Relaxed crystal structures

Sr2CaF6 (P-3m1), relaxed in r2SCAN:
{"group": "P-3m1", "cell": {"a": 4.02, "c": 9.81}, "sites": [["Ca", "1a", 0, 0, 0], ["Sr", "2d", "1/3", "2/3", 0.3265], ["F", "2c", 0, 0, 0.2372], ["F", "2d", "1/3", "2/3", 0.0725], ["F", "2d", "1/3", "2/3", 0.5848]]}

Sr2CaF6 (P3112), relaxed in r2SCAN:
{"group": "P3_112", "cell": {"a": 6.945, "c": 9.848}, "sites": [["Ca", "3a", 0.1088, 0.8912, "1/3"], ["Sr", "3a", 0.444, 0.556, "1/3"], ["Sr", "3a", 0.779, 0.221, "1/3"], ["F", "6c", 0.11, 0.8982, 0.5794], ["F", "6c", 0.4338, 0.5445, 0.5851], ["F", "6c", 0.7881, 0.221, 0.5855]]}

Sr2CaF6 (P-3m1), relaxed in r2SCAN:
{"group": "P-3m1", "cell": {"a": 4.02, "c": 19.624}, "sites": [["Ca", "2d", "1/3", "2/3", 0.0767], ["Sr", "2c", 0, 0, 0.2401], ["Sr", "2d", "1/3", "2/3", 0.5866], ["F", "2d", "1/3", "2/3", 0.9597], ["F", "2d", "1/3", "2/3", 0.1955], ["F", "2c", 0, 0, 0.113], ["F", "2c", 0, 0, 0.3691], ["F", "2d", "1/3", "2/3", 0.7155], ["F", "2d", "1/3", "2/3", 0.4578]]}
